Relaxed structures from a DFT study of these cases:
- the reaction O-H* + Ru(EtCp)2 → O-Ru(EtCp)* + EtCpH (Ru(EtCp)2 = bis(ethylcyclopentadienyl)ruthenium) at a full inhibitor layer of butylphosphonic acid (bound by BuPO3H2 + OH* → PC4H10O3* + H2O; 3.3 per nm²), less one molecule per cell, on amorphous HfO2 with 6.7 OH per nm²
- bis(ethylcyclopentadienyl)ruthenium adsorbed on a full inhibitor layer of butylphosphonic acid (bound by BuPO3H2 + OH* → PC4H10O3* + H2O; 3.3 per nm²), less one molecule per cell, on amorphous HfO2 with 6.7 OH per nm²
- the reaction [C4H9O3P]H* + Ru(EtCp)2 → [C4H9O3P]Ru(EtCp)* + EtCpH (Ru(EtCp)2 = bis(ethylcyclopentadienyl)ruthenium) at a full inhibitor layer of butylphosphonic acid (bound by BuPO3H2 + OH* → PC4H10O3* + H2O; 3.3 per nm²), less one molecule per cell, on amorphous HfO2 with 6.7 OH per nm²
- the reaction [C4H10O3P]H* + Ru(EtCp)2 → [C4H10O3P]Ru(EtCp)* + EtCpH (Ru(EtCp)2 = bis(ethylcyclopentadienyl)ruthenium) at a full inhibitor layer of butylphosphonic acid (bound by BuPO3H2 + OH* → PC4H10O3* + H2O; 3.3 per nm²) on amorphous HfO2 with 6.7 OH per nm²
- bis(ethylcyclopentadienyl)ruthenium adsorbed on a full inhibitor layer of butylphosphonic acid (bound by BuPO3H2 + OH* → PC4H10O3* + H2O; 3.3 per nm²) on amorphous HfO2 with 6.7 OH per nm²
- the reaction O-H* + Ru(EtCp)2 → O-Ru(EtCp)* + EtCpH (Ru(EtCp)2 = bis(ethylcyclopentadienyl)ruthenium) at a full inhibitor layer of butylphosphonic acid (bound by BuPO3H2 + OH* → PC4H10O3* + H2O; 3.3 per nm²) on amorphous HfO2 with 6.7 OH per nm²

They can include metastable forms and reference structures, such as a clean host or a free molecule. Learned potentials proposed many of the starting structures, and made any amorphous part.

A slab (C23H58Hf28O71P4Ru), relaxed in r2SCAN+rVV10 with the first 49 atoms held:
185
Lattice="11.0452 0 0 -0.3012 10.8186 0 0 0 35" pbc="T T F"
H 3.936 6.808 6
O 4.147 7.473 6.655
H 0.503 1.544 7.021
H 2.618 3.776 7.005
O 1.034 0.885 7.479
O 1.971 3.436 7.627
H 6.892 8.544 7.691
O 1.544 9.102 7.869
O 9.528 8.735 8.066
Hf 3.057 7.979 8.209
H 4.377 10.627 8.22
O 2.018 6.307 8.3
O 4.565 9.685 8.311
O 6.901 8.257 8.61
Hf -0.088 9.996 8.559
O 10.165 4.413 8.75
Hf 2.333 1.742 8.914
O 4.261 1.958 8.916
Hf 1.026 4.792 8.981
H 6.879 6.044 8.958
O 9.872 0.572 9.287
O 6.962 5.309 9.578
O 7.571 2.533 9.751
Hf 8.725 8.243 9.782
O 1.72 0.124 9.932
Hf 5.617 9.168 10.042
O 1.548 3.061 10.13
Hf 8.717 4.309 10.109
O 3.958 7.954 10.117
Hf 5.618 2.347 10.356
O 9.403 6.454 10.389
O 10.53 9.066 10.431
O 5.564 0.263 10.567
Hf 8.797 1.012 10.78
O 7.66 9.826 10.836
O 0.983 5.385 10.872
O 5.046 4.194 10.951
O 6.887 7.56 10.973
O 9.74 2.813 11.216
Hf 6.206 5.764 11.69
O 1.466 8.172 11.661
Hf 0.733 10.249 11.7
Hf -0.152 6.857 11.828
Hf 0.517 3.438 11.92
O 7.726 4.499 11.956
O 4.279 2.079 12.061
O 6.846 1.814 12.203
Hf 3.387 7.977 12.179
O 5.192 9.052 12.168
O 9.939 0.148 12.265
O 0.973 1.449 12.296
O 4.206 6.093 12.381
O 10.353 5.023 12.639
O 2.817 10.154 12.579
Hf 5.141 0.298 12.681
Hf 7.391 8.696 12.73
Hf 4.021 4.008 12.766
O 9.406 8.076 12.756
O 2.14 3.744 13.18
O 6.741 6.876 13.403
O 6.685 10.453 13.491
Hf 7.438 3.087 13.655
O 0.44 9.871 13.691
Hf 10.811 1.057 13.945
O 0.381 6.873 13.924
O 5.6 4.023 14.002
O 8.868 1.746 14.226
O -0.006 3.118 14.194
O 3.092 8.04 14.235
O 8.212 4.855 14.486
O 4.412 0.211 14.604
Hf 10.216 5.063 14.672
Hf 10.173 8.538 14.71
Hf 2.229 10.097 14.736
O 7.975 8.747 14.793
O 1.62 1.129 14.986
H 4.746 6.928 14.957
Hf 7.944 0.121 15.128
O 3.26 5.038 15.051
O 6.578 1.774 15.16
Hf 1.868 3.31 15.257
Hf 7.406 6.635 15.332
Hf 1.942 6.812 15.396
O 9.679 10.515 15.4
O 5.316 6.526 15.628
O 9.498 6.804 15.681
O 0.89 5.098 15.789
O 0.96 8.602 15.8
O 3.746 2.678 15.851
Hf 4.948 4.459 16.108
Hf 5.037 1.14 16.351
O 9.574 3.903 16.486
H 10.115 0.807 16.692
O 6.9 5.074 16.663
O 6.318 10.48 16.661
H 7.576 4.393 16.797
O 2.999 10.371 16.769
H 6.342 9.557 16.973
O 0.766 2.816 17.055
O 7.256 7.786 17.191
O 9.67 1.474 17.276
O 2.766 6.991 17.261
O 5.784 2.839 17.37
P 10.322 2.932 17.371
H 9.476 6.578 17.388
O 4.131 4.975 17.929
H 9.39 9.41 18.125
H 5.465 2.935 18.274
O 9.169 6.573 18.332
P 3.017 10.625 18.296
O 4.547 0.706 18.438
H 1.771 1.573 18.399
P 3.374 6.212 18.434
H 0.993 0.005 18.52
P 7.96 7.583 18.529
H 8.019 4.157 18.838
H 7.866 9.927 18.818
C 1.838 0.6 18.886
C 8.673 9.195 18.93
H 8.051 2.408 19.003
H 1.678 4.668 18.955
C 9.999 3.351 19.078
H 3.656 8.544 19.076
H 1.159 6.323 19.238
O 4.27 7.149 19.248
O 3.044 9.35 19.161
H 10.41 4.347 19.261
C 8.497 3.336 19.377
C 1.979 5.618 19.41
H 10.537 2.636 19.709
O 7.129 7.034 19.659
H 0.298 8.722 19.837
H 10.284 7.421 20.325
C 9.332 9.35 20.298
C 1.799 0.728 20.413
H 9.627 10.4 20.422
H 2.807 2.623 20.546
C 10.545 8.46 20.542
H 6.188 4.317 20.612
H 0.816 1.12 20.701
H 3.869 1.251 20.729
H 6.223 2.547 20.656
C 8.171 3.48 20.857
C 2.227 5.472 20.907
Ru 5.581 7.631 20.908
H 1.568 10.552 20.86
C 2.879 1.628 21.002
C 6.664 3.452 21.087
H 3.086 4.815 21.091
H 8.583 9.151 21.066
H 8.589 4.421 21.234
H 0.802 3.918 21.342
H 2.51 6.45 21.302
H 8.652 2.671 21.422
H 0.127 5.532 21.355
H 6.392 10.283 21.43
H 3.752 9.714 21.541
C 1.005 4.949 21.655
C 5.954 9.415 21.904
C 0.005 8.566 21.976
C 4.543 9.12 21.972
H 6.413 3.468 22.149
H 0.961 8.054 22.103
H 0.144 9.608 22.277
C 2.767 1.726 22.516
C 6.659 8.358 22.564
C 4.386 7.883 22.656
H 10.34 8.116 22.676
H 7.727 8.267 22.691
H 1.785 2.099 22.819
H 4.514 4.871 22.834
H 3.523 2.396 22.932
H 3.453 7.387 22.868
H 2.904 0.745 22.98
C 5.698 7.385 22.992
C 1.162 5.007 23.168
H 6.899 5.661 23.248
H 2.021 4.422 23.5
H 1.31 6.036 23.507
H 0.277 4.617 23.675
C 6.032 6.128 23.728
C 4.881 5.139 23.825
H 5.195 4.223 24.329
H 4.048 5.56 24.39
H 6.36 6.406 24.738

A slab (C26H59Hf28O69P3Ru), relaxed in r2SCAN+rVV10 with the first 49 atoms held:
186
Lattice="11.0452 0 0 -0.3012 10.8186 0 0 0 35" pbc="T T F"
H 3.936 6.808 6
O 4.147 7.473 6.655
H 0.503 1.544 7.021
H 2.618 3.776 7.005
O 1.034 0.885 7.479
O 1.971 3.436 7.627
H 6.892 8.544 7.691
O 1.544 9.102 7.869
O 9.528 8.735 8.066
Hf 3.057 7.979 8.209
H 4.377 10.627 8.22
O 2.018 6.307 8.3
O 4.565 9.685 8.311
O 6.901 8.257 8.61
Hf -0.088 9.996 8.559
O 10.165 4.413 8.75
Hf 2.333 1.742 8.914
O 4.261 1.958 8.916
Hf 1.026 4.792 8.981
H 6.879 6.044 8.958
O 9.872 0.572 9.287
O 6.962 5.309 9.578
O 7.571 2.533 9.751
Hf 8.725 8.243 9.782
O 1.72 0.124 9.932
Hf 5.617 9.168 10.042
O 1.548 3.061 10.13
Hf 8.717 4.309 10.109
O 3.958 7.954 10.117
Hf 5.618 2.347 10.356
O 9.403 6.454 10.389
O 10.53 9.066 10.431
O 5.564 0.263 10.567
Hf 8.797 1.012 10.78
O 7.66 9.826 10.836
O 0.983 5.385 10.872
O 5.046 4.194 10.951
O 6.887 7.56 10.973
O 9.74 2.813 11.216
Hf 6.206 5.764 11.69
O 1.466 8.172 11.661
Hf 0.733 10.249 11.7
Hf -0.152 6.857 11.828
Hf 0.517 3.438 11.92
O 7.726 4.499 11.956
O 4.279 2.079 12.061
O 6.846 1.814 12.203
Hf 3.387 7.977 12.179
O 5.192 9.052 12.168
O 9.952 0.151 12.256
O 0.983 1.457 12.296
O 4.208 6.097 12.369
O 2.822 10.15 12.574
Hf 5.144 0.298 12.677
O 10.355 5.029 12.662
Hf 7.397 8.695 12.73
Hf 4.018 4.008 12.754
O 9.407 8.086 12.765
O 2.136 3.765 13.173
O 6.769 6.861 13.399
O 6.7 10.454 13.475
Hf 7.452 3.088 13.639
O 0.451 9.875 13.691
Hf 10.827 1.056 13.944
O 0.387 6.88 13.936
O 5.62 4.079 13.963
O 8.885 1.756 14.201
O -0.002 3.116 14.208
O 3.102 8.037 14.244
O 8.204 4.831 14.541
O 4.423 0.211 14.586
Hf 10.215 5.068 14.705
Hf 10.178 8.546 14.724
Hf 2.245 10.099 14.749
O 7.949 8.743 14.823
O 1.635 1.129 14.985
O 3.265 5.084 15.041
H 4.751 6.981 14.951
Hf 7.944 0.152 15.106
O 6.58 1.799 15.105
Hf 1.874 3.313 15.252
Hf 7.438 6.645 15.313
Hf 1.926 6.814 15.39
O 9.672 10.511 15.378
O 5.321 6.576 15.623
O 3.785 2.716 15.741
O 9.476 6.823 15.661
O 0.898 5.085 15.774
O 0.97 8.619 15.799
Hf 4.974 4.479 16.028
Hf 5.022 1.174 16.322
O 9.641 3.946 16.593
O 6.319 10.549 16.642
H 10.186 0.801 16.67
O 6.888 5.183 16.738
O 3.084 10.365 16.761
H 7.541 4.487 16.904
H 6.33 9.624 16.953
O 0.839 2.787 17.06
O 9.71 1.485 17.203
O 5.82 2.893 17.292
O 6.959 7.897 17.259
P 10.401 2.915 17.397
O 2.541 6.915 17.364
H 6.156 7.507 17.682
O 4.087 4.956 17.84
H 7.593 8.02 18.001
H 5.509 2.955 18.202
H 9.206 6.568 18.15
P 3.519 6.278 18.339
H 8.162 10.373 18.262
P 3.177 10.567 18.314
O 4.507 0.896 18.374
H 1.745 1.318 18.638
O 4.701 7.259 18.618
H 0.836 10.481 18.582
H 4.267 8.253 18.794
C 1.921 0.303 19.004
H 8.107 3.823 19.139
O 3.593 9.339 19.081
H 8.303 2.081 19.166
C 10.164 3.182 19.15
C 9.05 6.617 19.22
C 8.06 10.219 19.322
H 10.53 4.183 19.401
H 6.911 5.998 19.482
C 8.702 3.014 19.573
H 5.892 9.695 19.569
H 10.8 2.455 19.669
H 1.804 5.395 19.718
C 2.718 5.969 19.905
C 7.849 6.295 19.93
H 0.021 7.237 19.947
C 6.86 9.868 20.014
H 10.106 10.689 20.063
C 10.056 6.936 20.182
H 2.425 6.947 20.303
C 9.09 10.411 20.284
Ru 8.407 8.352 20.414
C 1.92 0.222 20.537
H 3.902 4.258 20.465
H 1.654 9.987 20.83
H 0.97 0.618 20.914
H 4.018 0.592 20.909
C 3.647 5.24 20.877
H 3.02 2.027 20.973
H 4.588 5.794 20.958
H 6.641 1.941 21.059
C 8.528 3.006 21.084
H 6.475 3.7 21.094
C 3.048 0.966 21.248
C 8.125 6.405 21.326
H 4.416 9.027 21.367
C 7.143 9.843 21.416
H 9.106 2.177 21.504
C 7.064 2.861 21.476
H 8.941 3.929 21.505
C 9.493 6.803 21.494
C 8.526 10.183 21.576
H 5.459 7.683 21.821
H 7.431 6.206 22.13
H 1.086 7.656 22.068
H 2.134 4.465 22.196
C 5.044 8.632 22.168
C 3.046 5.071 22.266
H -0.045 8.952 22.439
C 6.168 9.598 22.526
H 9.042 10.256 22.522
H 6.935 2.832 22.561
H 2.737 6.05 22.648
C 2.934 0.804 22.759
C 10.204 6.969 22.8
C 0.306 7.972 22.764
H 5.735 10.563 22.823
H 4.375 3.466 22.851
H 4.41 8.439 23.035
H 2.649 10.564 23.032
H 1.998 1.228 23.134
H 10.591 5.99 23.114
C 4.031 4.429 23.232
H 3.755 1.295 23.284
H 4.913 5.063 23.359
H 6.719 9.231 23.397
H 9.474 7.264 23.56
H 0.766 8.075 23.748
H 3.589 4.266 24.216

A slab (C26H59Hf28O69P3Ru), relaxed in r2SCAN+rVV10 with the first 49 atoms held:
186
Lattice="11.0452 0 0 -0.3012 10.8186 0 0 0 35" pbc="T T F"
H 3.936 6.808 6
O 4.147 7.473 6.655
H 0.503 1.544 7.021
H 2.618 3.776 7.005
O 1.034 0.885 7.479
O 1.971 3.436 7.627
H 6.892 8.544 7.691
O 1.544 9.102 7.869
O 9.528 8.735 8.066
Hf 3.057 7.979 8.209
H 4.377 10.627 8.22
O 2.018 6.307 8.3
O 4.565 9.685 8.311
O 6.901 8.257 8.61
Hf -0.088 9.996 8.559
O 10.165 4.413 8.75
Hf 2.333 1.742 8.914
O 4.261 1.958 8.916
Hf 1.026 4.792 8.981
H 6.879 6.044 8.958
O 9.872 0.572 9.287
O 6.962 5.309 9.578
O 7.571 2.533 9.751
Hf 8.725 8.243 9.782
O 1.72 0.124 9.932
Hf 5.617 9.168 10.042
O 1.548 3.061 10.13
Hf 8.717 4.309 10.109
O 3.958 7.954 10.117
Hf 5.618 2.347 10.356
O 9.403 6.454 10.389
O 10.53 9.066 10.431
O 5.564 0.263 10.567
Hf 8.797 1.012 10.78
O 7.66 9.826 10.836
O 0.983 5.385 10.872
O 5.046 4.194 10.951
O 6.887 7.56 10.973
O 9.74 2.813 11.216
Hf 6.206 5.764 11.69
O 1.466 8.172 11.661
Hf 0.733 10.249 11.7
Hf -0.152 6.857 11.828
Hf 0.517 3.438 11.92
O 7.726 4.499 11.956
O 4.279 2.079 12.061
O 6.846 1.814 12.203
Hf 3.387 7.977 12.179
O 5.192 9.052 12.168
O 9.949 0.156 12.26
O 0.986 1.453 12.306
O 4.209 6.097 12.372
O 2.819 10.146 12.572
Hf 5.16 0.305 12.671
O 10.355 5.026 12.657
Hf 7.396 8.695 12.736
Hf 4.017 4.008 12.758
O 9.402 8.088 12.766
O 2.134 3.761 13.175
O 6.769 6.864 13.403
O 6.698 10.455 13.492
Hf 7.451 3.091 13.644
O 0.443 9.874 13.689
O 0.376 6.881 13.932
Hf 10.826 1.054 13.953
O 5.621 4.069 13.96
O 8.881 1.753 14.217
O -0.002 3.112 14.211
O 3.099 8.035 14.235
O 8.201 4.839 14.525
O 4.411 0.253 14.565
Hf 10.211 5.075 14.697
Hf 10.174 8.543 14.729
Hf 2.254 10.082 14.712
O 7.945 8.745 14.835
H 4.757 6.952 14.934
O 1.632 1.11 15.022
O 3.267 5.069 15.038
Hf 7.944 0.152 15.127
O 6.578 1.807 15.13
Hf 1.871 3.316 15.254
Hf 7.431 6.641 15.323
Hf 1.933 6.807 15.393
O 9.671 10.516 15.396
O 5.323 6.556 15.614
O 9.472 6.821 15.665
O 3.777 2.707 15.75
O 0.893 5.087 15.767
O 0.967 8.618 15.794
Hf 4.974 4.462 16.047
Hf 5.013 1.158 16.319
O 9.61 3.936 16.561
H 10.171 0.823 16.691
O 6.902 5.149 16.724
O 3.22 10.17 16.689
O 6.328 10.56 16.682
H 7.57 4.462 16.87
H 6.351 9.621 16.958
O 0.816 2.831 17.075
O 9.719 1.489 17.266
O 5.789 2.855 17.333
O 2.558 6.905 17.33
O 6.91 7.893 17.285
P 10.375 2.943 17.406
H 6.052 7.568 17.692
O 4.146 5.005 17.834
H 1.424 1.021 17.942
H 0.759 10.114 17.934
H 7.497 7.985 18.061
H 5.445 2.939 18.23
P 3.019 10.522 18.194
O 4.25 0.915 18.339
P 3.575 6.341 18.327
H 10.82 6.857 18.414
C 1.608 0.081 18.468
O 4.668 7.375 18.592
H 8.57 6.376 18.705
H 10.306 8.467 18.925
H 4.016 8.558 18.883
H 8.548 10.39 18.917
H 0.956 7.988 19.041
C 10.103 3.283 19.142
H 8.005 3.805 19.093
H 5.89 9.914 19.079
H 8.305 2.081 19.192
C -0.066 7.638 19.162
O 3.383 9.379 19.156
H 10.409 4.317 19.335
C 8.646 3.052 19.563
H 1.85 5.355 19.571
H 10.774 2.632 19.711
H 6.162 5.983 19.803
C 8.329 6.486 19.753
C 7.982 10.224 19.823
C 1.169 0.165 19.927
H 0.105 0.425 19.933
C 2.724 5.953 19.852
C 6.577 9.972 19.904
H 1.943 2.15 20.275
C 7.058 6.237 20.344
H 2.36 6.891 20.278
H 3.986 4.296 20.414
H 0.947 9.995 20.391
C 10.701 7.137 20.575
H 2.989 0.87 20.842
C 1.938 1.173 20.774
H 0.247 6.238 20.78
C 9.26 6.816 20.788
Ru 7.674 8.299 20.822
C 3.58 5.205 20.87
H 6.355 3.615 21.026
H 6.663 1.875 21.113
C 8.456 3.095 21.073
H 4.436 5.828 21.149
C 8.485 10.281 21.158
H -0.028 7.88 21.316
C 6.219 9.877 21.278
H 9.091 2.327 21.532
C 7.005 2.853 21.464
H 8.795 4.062 21.46
H 9.51 10.452 21.453
H 5.223 9.687 21.646
H 1.937 4.221 21.848
C 7.194 6.39 21.755
C 8.553 6.741 22.032
H 0.316 1.679 22.125
C 2.801 4.836 22.126
C 7.399 10.068 22.067
C 1.338 1.289 22.169
H 6.868 2.89 22.547
H 6.411 6.254 22.486
H 2.394 5.747 22.581
H 1.294 0.31 22.653
H 4.066 3.173 22.701
H 1.919 1.951 22.811
H 8.977 6.929 23.008
C 3.665 4.092 23.135
H 4.518 4.703 23.444
C 7.496 10.141 23.558
H 7.675 0.371 23.858
H 8.51 9.857 23.855
H 3.104 3.827 24.033
H 6.58 8.235 24.01
H 5.457 9.593 24.066
C 6.477 9.283 24.296
H 6.611 9.362 25.376

A slab (C26H59Hf28O69P3Ru), relaxed in r2SCAN+rVV10 with the first 49 atoms held:
186
Lattice="11.0452 0 0 -0.3012 10.8186 0 0 0 35" pbc="T T F"
H 3.936 6.808 6
O 4.147 7.473 6.655
H 0.503 1.544 7.021
H 2.618 3.776 7.005
O 1.034 0.885 7.479
O 1.971 3.436 7.627
H 6.892 8.544 7.691
O 1.544 9.102 7.869
O 9.528 8.735 8.066
Hf 3.057 7.979 8.209
H 4.377 10.627 8.22
O 2.018 6.307 8.3
O 4.565 9.685 8.311
O 6.901 8.257 8.61
Hf -0.088 9.996 8.559
O 10.165 4.413 8.75
Hf 2.333 1.742 8.914
O 4.261 1.958 8.916
Hf 1.026 4.792 8.981
H 6.879 6.044 8.958
O 9.872 0.572 9.287
O 6.962 5.309 9.578
O 7.571 2.533 9.751
Hf 8.725 8.243 9.782
O 1.72 0.124 9.932
Hf 5.617 9.168 10.042
O 1.548 3.061 10.13
Hf 8.717 4.309 10.109
O 3.958 7.954 10.117
Hf 5.618 2.347 10.356
O 9.403 6.454 10.389
O 10.53 9.066 10.431
O 5.564 0.263 10.567
Hf 8.797 1.012 10.78
O 7.66 9.826 10.836
O 0.983 5.385 10.872
O 5.046 4.194 10.951
O 6.887 7.56 10.973
O 9.74 2.813 11.216
Hf 6.206 5.764 11.69
O 1.466 8.172 11.661
Hf 0.733 10.249 11.7
Hf -0.152 6.857 11.828
Hf 0.517 3.438 11.92
O 7.726 4.499 11.956
O 4.279 2.079 12.061
O 6.846 1.814 12.203
Hf 3.387 7.977 12.179
O 5.192 9.052 12.168
O 9.948 0.156 12.261
O 0.987 1.454 12.298
O 4.212 6.097 12.37
O 2.817 10.141 12.566
Hf 5.163 0.303 12.666
Hf 4.021 4.004 12.747
O 10.347 5.028 12.654
Hf 7.397 8.688 12.737
O 9.406 8.085 12.762
O 2.136 3.784 13.161
O 6.772 6.868 13.427
O 6.699 10.454 13.481
Hf 7.448 3.097 13.654
O 0.438 9.869 13.688
Hf 10.824 1.054 13.946
O 0.383 6.877 13.933
O 5.615 4.084 13.961
O 8.881 1.759 14.22
O 0.001 3.112 14.19
O 3.085 8.026 14.241
O 4.407 0.247 14.551
O 8.196 4.821 14.562
Hf 10.197 5.063 14.686
Hf 10.172 8.545 14.728
Hf 2.252 10.083 14.712
O 7.962 8.761 14.823
O 1.636 1.112 14.992
H 4.737 6.986 14.98
Hf 7.934 0.152 15.117
O 6.575 1.811 15.134
O 3.25 5.09 15.059
Hf 1.877 3.318 15.229
Hf 7.419 6.699 15.383
Hf 1.907 6.809 15.401
O 9.672 10.527 15.402
O 3.787 2.711 15.699
O 5.302 6.573 15.651
O 9.478 6.815 15.651
O 0.877 5.08 15.765
O 0.953 8.613 15.803
Hf 4.958 4.465 16.027
Hf 4.992 1.14 16.308
H 10.16 0.765 16.646
O 9.646 3.87 16.594
O 6.295 10.524 16.628
O 6.873 5.133 16.719
O 3.189 10.179 16.669
H 7.515 4.417 16.833
H 6.403 9.59 16.943
O 0.879 2.79 17.03
O 9.787 1.433 17.288
O 5.75 2.853 17.346
O 7.058 7.942 17.298
P 10.448 2.876 17.405
O 2.464 6.875 17.409
H 6.221 7.56 17.618
O 4.097 4.973 17.847
H 9.148 5.634 17.751
H 1.382 0.969 17.983
H 0.723 10.06 18.03
H 5.308 2.92 18.201
P 3.014 10.489 18.199
O 4.192 0.941 18.298
H 8.412 10.476 18.315
P 3.46 6.252 18.377
C 1.599 0.041 18.513
C 8.983 5.996 18.749
O 4.586 7.273 18.72
H 4.142 8.242 18.872
H -0.132 7.07 19.146
O 3.447 9.378 19.12
H 5.698 9.978 19.067
C 10.349 3.172 19.168
H 6.881 5.413 19.209
Ru 8.181 7.92 19.16
C 7.907 10.082 19.187
H 6.647 0.752 19.267
H 8.192 3.252 19.282
H 10.575 4.23 19.331
C 7.807 5.868 19.529
C 9.93 6.78 19.495
H 0.125 2.602 19.612
C 6.508 10.523 19.554
H 8.881 1.712 19.749
H 1.791 5.178 19.679
C 9.025 2.792 19.824
C 2.656 5.807 19.918
C 1.256 0.141 19.998
H 0.203 0.429 20.09
H 3.964 4.153 20.342
H 2.024 2.126 20.372
H 2.286 6.729 20.381
C 8.571 9.741 20.376
H 9.643 9.775 20.509
H 1.054 9.967 20.453
H 3.158 0.847 20.708
C 2.105 1.12 20.802
C 3.632 5.07 20.84
C 8.029 6.576 20.767
C 9.379 7.061 20.786
H 4.526 5.689 20.982
C 6.444 10.349 21.041
C 8.983 3.216 21.287
H 6.862 3.642 21.379
H 9.292 4.263 21.364
H 4.401 10.01 21.421
H 5.189 0.85 21.545
C 7.63 9.897 21.495
H 7.311 6.697 21.566
H -0.104 8.249 21.595
H 7.289 1.994 21.849
H 9.724 2.636 21.849
C 5.205 10.65 21.807
C 7.605 3.038 21.907
C 10.125 7.614 21.951
H 2.149 4.103 22.06
C 3.048 4.713 22.201
H 0.285 5.821 22.208
C 1.702 1.127 22.269
H 0.663 1.446 22.393
H 7.867 9.692 22.531
H 4.403 3.058 22.561
H 9.475 8.239 22.564
H 1.789 0.123 22.694
H 2.725 5.627 22.712
C 10.693 6.476 22.804
H 2.329 1.792 22.864
H 7.591 3.336 22.959
C 4.056 3.965 23.065
H 9.89 5.865 23.222
H 4.934 4.584 23.261
C 5.329 10.516 23.316
H 0.241 6.872 23.629
H 5.595 9.495 23.602
H 6.4 0.366 23.708
H 4.388 10.768 23.807
H 3.632 3.67 24.027

A slab (C19H49Hf28O69P3Ru), relaxed in r2SCAN+rVV10 with the first 49 atoms held:
169
Lattice="11.0452 0 0 -0.3012 10.8186 0 0 0 35" pbc="T T F"
H 3.936 6.808 6
O 4.147 7.473 6.655
H 0.503 1.544 7.021
H 2.618 3.776 7.005
O 1.034 0.885 7.479
O 1.971 3.436 7.627
H 6.892 8.544 7.691
O 1.544 9.102 7.869
O 9.528 8.735 8.066
Hf 3.057 7.979 8.209
H 4.377 10.627 8.22
O 2.018 6.307 8.3
O 4.565 9.685 8.311
O 6.901 8.257 8.61
Hf -0.088 9.996 8.559
O 10.165 4.413 8.75
Hf 2.333 1.742 8.914
O 4.261 1.958 8.916
Hf 1.026 4.792 8.981
H 6.879 6.044 8.958
O 9.872 0.572 9.287
O 6.962 5.309 9.578
O 7.571 2.533 9.751
Hf 8.725 8.243 9.782
O 1.72 0.124 9.932
Hf 5.617 9.168 10.042
O 1.548 3.061 10.13
Hf 8.717 4.309 10.109
O 3.958 7.954 10.117
Hf 5.618 2.347 10.356
O 9.403 6.454 10.389
O 10.53 9.066 10.431
O 5.564 0.263 10.567
Hf 8.797 1.012 10.78
O 7.66 9.826 10.836
O 0.983 5.385 10.872
O 5.046 4.194 10.951
O 6.887 7.56 10.973
O 9.74 2.813 11.216
Hf 6.206 5.764 11.69
O 1.466 8.172 11.661
Hf 0.733 10.249 11.7
Hf -0.152 6.857 11.828
Hf 0.517 3.438 11.92
O 7.726 4.499 11.956
O 4.279 2.079 12.061
O 6.846 1.814 12.203
Hf 3.387 7.977 12.179
O 5.192 9.052 12.168
O 9.947 0.148 12.263
O 0.979 1.453 12.298
O 4.204 6.092 12.376
O 2.818 10.145 12.579
Hf 5.152 0.3 12.676
O 10.373 5.029 12.67
Hf 7.406 8.704 12.723
Hf 4.017 4.004 12.757
O 9.414 8.072 12.77
O 2.135 3.744 13.172
O 6.731 6.889 13.385
O 6.699 10.455 13.479
Hf 7.454 3.087 13.647
O 0.446 9.868 13.699
Hf 10.83 1.058 13.949
O 5.616 4.048 13.971
O 0.341 6.878 13.981
O 8.89 1.756 14.209
O -0.004 3.124 14.22
O 3.088 8.016 14.231
O 8.224 4.851 14.513
O 4.428 0.229 14.574
Hf 10.221 5.061 14.717
Hf 10.184 8.558 14.749
Hf 2.263 10.097 14.745
O 7.988 8.753 14.791
H 4.716 6.863 14.872
O 1.642 1.117 14.99
O 3.252 5.033 15.041
Hf 7.95 0.142 15.115
O 6.595 1.792 15.132
Hf 1.882 3.306 15.258
Hf 7.368 6.651 15.3
Hf 1.934 6.807 15.403
O 9.688 10.539 15.407
O 5.279 6.493 15.567
O 3.773 2.676 15.793
O 0.899 5.087 15.801
O 9.453 6.843 15.805
O 0.988 8.621 15.813
Hf 4.966 4.427 16.053
Hf 5.041 1.129 16.347
O 9.622 3.919 16.566
H 10.1 0.811 16.662
O 6.89 5.116 16.689
O 3.201 10.281 16.733
O 6.351 10.503 16.654
H 7.553 4.425 16.835
H 6.404 9.559 16.924
O 0.816 2.778 17.047
O 7.058 7.801 17.075
O 9.689 1.476 17.28
O 5.815 2.849 17.335
O 2.621 6.94 17.335
P 10.384 2.911 17.396
H 6.364 7.473 17.673
O 4.131 4.976 17.864
Ru 8.973 7.552 17.869
H 0.879 10.406 18.099
H 5.457 2.912 18.227
H 1.703 1.246 18.272
H 0.727 8.12 18.283
H 9.941 10.143 18.336
P 3.172 10.521 18.296
O 4.482 0.866 18.391
P 3.558 6.3 18.357
C 1.821 0.245 18.691
O 4.722 7.273 18.699
C 10.818 8.11 18.79
C 9.849 9.176 18.808
H 8.429 4.514 18.932
H 4.281 8.255 18.878
H 7.265 10.203 18.956
H 8.056 2.809 19.08
C 10.165 3.263 19.138
O 3.526 9.327 19.135
H 10.835 4.086 19.398
C 8.711 3.599 19.466
C 10.238 7.013 19.479
H 1.823 5.28 19.553
H 10.69 6.045 19.619
C 8.697 8.765 19.568
H 10.508 2.385 19.696
C 2.628 5.964 19.845
C 7.494 9.604 19.841
C 8.934 7.413 19.961
H 6.627 8.961 20.02
C 1.449 0.207 20.169
H 2.167 6.904 20.163
H 0.368 0.37 20.263
H 8.234 6.787 20.497
H 2.055 2.235 20.552
H 3.949 4.436 20.598
H 6.644 4.958 20.635
H 1.337 10.025 20.572
H 8.864 0.384 20.849
H 6.352 3.246 20.912
H 3.256 1.04 20.993
C 2.18 1.246 21.012
C 8.446 3.791 20.953
C 3.476 5.355 20.959
C 7.712 10.542 21.031
H 7.13 0.344 21.192
C 6.976 4.092 21.214
H 4.289 6.045 21.21
H 9.075 4.606 21.334
H 8.747 2.892 21.501
H 7.913 9.983 21.948
H 1.871 4.334 21.963
C 2.665 5.048 22.212
H 6.777 4.292 22.268
C 1.669 1.264 22.445
H 0.606 1.519 22.476
H 2.163 5.96 22.552
H 1.783 0.282 22.911
H 4.051 3.581 23.002
H 2.204 1.989 23.061
C 3.536 4.488 23.328
H 4.301 5.211 23.622
H 2.95 4.242 24.215
